Relaxed crystal structures

Tl2Ag2SnTe4 (Ibam), relaxed in r2SCAN+rVV10:
{"group": "Ibam", "cell": {"a": 5.902, "b": 12.867, "c": 14.992}, "sites": [["Tl", "8j", 0.2723, 0.3738, 0], ["Ag", "8g", 0, 0.2621, 0.25], ["Sn", "4a", 0, 0, 0.25], ["Te", "16k", 0.2468, 0.1182, 0.1303]]}

Ag2CdSnSe4 (Pmn21), relaxed in r2SCAN+rVV10:
{"group": "Pmn2_1", "cell": {"a": 8.366, "b": 7.456, "c": 7.053}, "sites": [["Ag", "4b", 0.2449, 0.1797, 0], ["Cd", "2a", 0, 0.3468, 0.4742], ["Sn", "2a", 0, 0.6692, -0.0191], ["Se", "2a", 0, 0.3512, 0.8528], ["Se", "2a", 0, 0.6759, 0.3425], ["Se", "4b", 0.2451, 0.8438, 0.8682]]}

Tl2Ag2SnTe4 (P2/c), relaxed in r2SCAN+rVV10:
{"group": "P2/c", "cell": {"a": 8.028, "b": 5.959, "c": 12.936, "beta": 112.66}, "sites": [["Tl", "2b", 0.5, 0.5, 0], ["Tl", "2f", 0.5, 0.0202, 0.25], ["Ag", "4g", 0.0002, 0.2511, 0.514], ["Sn", "2e", 0, 0.2446, 0.25], ["Te", "4g", 0.2422, 0.0067, 0.4282], ["Te", "4g", 0.2399, 0.4927, 0.1898]]}
